Relaxed structures: Hf4Ni3P8

The amount of Se in Hf4Ni3P8 was varied, by putting it in place of one P atom (site 3 of 4) in cells of 30 and 15 atoms. In each cell the atoms and the lattice relaxed.

Hf4Ni3P8 (P-4m2), relaxed in BEEF-vdW (VASP):
{"group": "P-4m2", "cell": {"a": 3.58, "c": 17.477}, "sites": [["Hf", "2g", 0, 0.5, 0.1374], ["Hf", "2g", 0, 0.5, 0.6288], ["Ni", "1a", 0, 0, 0], ["Ni", "1b", 0.5, 0.5, 0], ["Ni", "1c", 0.5, 0.5, 0.5], ["P", "2e", 0, 0, 0.2543], ["P", "2f", 0.5, 0.5, 0.2543], ["P", "2g", 0, 0.5, 0.4261], ["P", "2g", 0, 0.5, 0.9176]]}

Se substituting for P (site 3 of 4) in Hf4Ni3P8 (P-4m2), 6.25% Se, relaxed in r2SCAN (our DFT code):
30
Lattice="-3.5874 3.5656 0 -3.5874 -3.5656 0 3.5874 0 17.5283" pbc="T T T"
Ni -3.587 -3.564 0
Ni -3.587 -0.001 0
P -5.381 0 1.385
P -1.794 0 1.385
Hf -3.587 -1.783 2.373
Hf -3.587 1.783 2.39
P -1.806 -1.783 4.407
P -3.587 -0.014 4.416
P 0 0.014 4.416
P -1.781 1.783 4.407
Hf -5.381 0 6.418
Hf -1.794 0 6.418
P -3.587 1.783 7.42
Se -3.587 -1.783 7.487
Ni -1.691 -1.783 8.826
Ni -1.896 1.783 8.826
P -1.794 0 10.095
P 1.794 0 10.095
Hf 0 -1.783 11.067
Hf 0 1.783 11.071
P -1.804 -1.783 13.108
P -3.587 -0.007 13.108
P 0 0.007 13.108
P -1.784 1.783 13.108
Hf -1.794 0 15.135
Hf 1.794 0 15.135
P 0 -1.783 16.133
P 0 1.783 16.143
Ni -1.793 -1.783 17.523
Ni 1.793 -1.783 17.523

Se substituting for P (site 3 of 4) in Hf4Ni3P8 (P-4m2), 6.25% Se, relaxed in PBEsol (our DFT code):
30
Lattice="-3.5692 3.5464 0 -3.5692 -3.5464 0 3.5692 0 17.3201" pbc="T T T"
Ni -3.569 -0.001 0
Ni 0 0.001 0
P -5.354 0 1.386
P -1.785 0 1.386
Hf -3.569 -1.773 2.347
Hf -3.569 1.773 2.357
P -1.791 -1.773 4.358
P -3.569 -0.008 4.37
P 0 0.008 4.37
P -1.778 1.773 4.358
Hf -5.354 0 6.36
Hf -1.785 0 6.36
P -3.569 1.773 7.329
Se -3.569 -1.773 7.402
Ni -1.691 -1.773 8.712
Ni -1.878 1.773 8.712
P -1.785 0 9.982
P 1.785 0 9.982
Hf 0 -1.773 10.928
Hf 0 1.773 10.93
P -1.791 -1.773 12.946
P -3.569 -0.003 12.945
P 0 0.003 12.945
P -1.778 1.773 12.946
Hf -1.785 0 14.956
Hf 1.785 0 14.956
P 0 -1.773 15.924
P 0 1.773 15.929
Ni -1.784 -1.773 17.313
Ni -1.785 1.773 17.313

Se substituting for P (site 3 of 4) in Hf4Ni3P8 (P-4m2), 6.25% Se, relaxed in BEEF-vdW (VASP):
30
Lattice="-3.5983 3.574 0 -3.5983 -3.574 0 3.5983 0 17.6495" pbc="T T T"
Ni -3.598 -3.573 0
Ni -3.598 -0.001 0
P -5.397 0 1.429
P -1.799 0 1.429
Hf -3.598 -1.787 2.387
Hf -3.598 1.787 2.403
P -1.813 -1.787 4.424
P -3.598 -0.016 4.434
P 0 0.016 4.434
P -1.785 1.787 4.424
Hf -5.397 0 6.437
Hf -1.799 0 6.437
P -3.598 1.787 7.411
Se -3.598 -1.787 7.525
Ni -1.669 -1.787 8.894
Ni -1.929 1.787 8.894
P -1.799 0 10.21
P 1.799 0 10.21
Hf 0 -1.787 11.173
Hf 0 1.787 11.164
P -1.814 -1.787 13.208
P -3.598 -0.01 13.209
P 0 0.01 13.209
P -1.785 1.787 13.208
Hf -1.799 0 15.241
Hf 1.799 0 15.241
P 0 -1.787 16.207
P 0 1.787 16.219
Ni -1.798 -1.787 17.642
Ni 1.798 -1.787 17.642

Se substituting for P (site 3 of 4) in Hf4Ni3P8 (P-4m2), 6.25% Se, relaxed in HSE06 (our DFT code):
30
Lattice="-3.582 3.559 0 -3.582 -3.559 0 3.582 0 17.4623" pbc="T T T"
Ni -5.372 -1.779 -0.001
Ni -1.792 -1.779 -0.001
P -5.373 0 1.379
P -1.791 0 1.379
Hf -3.582 -1.779 2.349
Hf -3.582 1.779 2.364
P -1.804 -1.779 4.388
P -3.582 -0.014 4.398
P 0 0.014 4.398
P -1.778 1.779 4.388
Hf -5.373 0 6.407
Hf -1.791 0 6.407
P -3.582 1.779 7.383
Se -3.582 -1.779 7.452
Ni -1.693 -1.779 8.79
Ni -1.889 1.779 8.79
P -1.791 0 10.067
P 1.791 0 10.067
Hf 0 -1.779 11.018
Hf 0 1.779 11.017
P -1.804 -1.779 13.06
P -3.582 -0.009 13.06
P 0 0.009 13.06
P -1.778 1.779 13.06
Hf -1.791 0 15.094
Hf 1.791 0 15.094
P 0 -1.779 16.071
P 0 1.779 16.082
Ni 0 -3.558 17.457
Ni 0 -0.001 17.457

Se substituting for P (site 3 of 4) in Hf4Ni3P8 (P-4m2), 12.5% Se, relaxed in r2SCAN (our DFT code):
15
Lattice="3.5911 0 0 0 3.564 0 0 0 17.738" pbc="T T T"
Ni 1.796 1.782 0.009
P 1.796 0 1.385
Hf 0 1.782 2.36
P 0 0 4.412
P 1.796 1.782 4.404
Hf 1.796 0 6.378
Se 0 1.782 7.504
Ni 1.796 1.782 9.007
P 1.796 0 10.281
Hf 0 1.782 11.266
P 0 0 13.31
P 1.796 1.782 13.311
Hf 1.796 0 15.347
P 0 1.782 16.341
Ni 0 0 17.722

Se substituting for P (site 3 of 4) in Hf4Ni3P8 (P-4m2), 12.5% Se, relaxed in PBEsol (our DFT code):
15
Lattice="3.572 0 0 0 3.5441 0 0 0 17.5206" pbc="T T T"
Ni 1.786 1.772 0.001
P 1.786 0 1.386
Hf 0 1.772 2.334
P 0 0 4.364
P 1.786 1.772 4.355
Hf 1.786 0 6.332
Se 0 1.772 7.419
Ni 1.786 1.772 8.877
P 1.786 0 10.159
Hf 0 1.772 11.116
P 0 0 13.137
P 1.786 1.772 13.139
Hf 1.786 0 15.157
P 0 1.772 16.12
Ni 0 0 17.509

Se substituting for P (site 3 of 4) in Hf4Ni3P8 (P-4m2), 12.5% Se, relaxed in BEEF-vdW (VASP):
15
Lattice="3.6034 0 0 0 3.5723 0 0 0 17.8809" pbc="T T T"
Ni 1.802 1.786 0
P 1.802 0 1.427
Hf 0 1.786 2.368
P 0 0 4.428
P 1.802 1.786 4.419
Hf 1.802 0 6.397
Se 0 1.786 7.533
Ni 1.802 1.786 9.1
P 1.802 0 10.417
Hf 0 1.786 11.388
P 0 0 13.431
P 1.802 1.786 13.43
Hf 1.802 0 15.473
P 0 1.786 16.434
Ni 0 0 17.865

Se substituting for P (site 3 of 4) in Hf4Ni3P8 (P-4m2), 12.5% Se, relaxed in HSE06 (our DFT code):
15
Lattice="3.5861 0 0 0 3.5552 0 0 0 17.6786" pbc="T T T"
Ni 1.793 1.778 0.021
P 1.793 0 1.385
Hf 0 1.778 2.337
P 0 0 4.397
P 1.793 1.778 4.389
Hf 1.793 0 6.376
Se 0 1.778 7.47
Ni 1.793 1.778 8.957
P 1.793 0 10.256
Hf 0 1.778 11.217
P 0 0 13.267
P 1.793 1.778 13.268
Hf 1.793 0 15.31
P 0 1.778 16.283
Ni 0 0 17.655
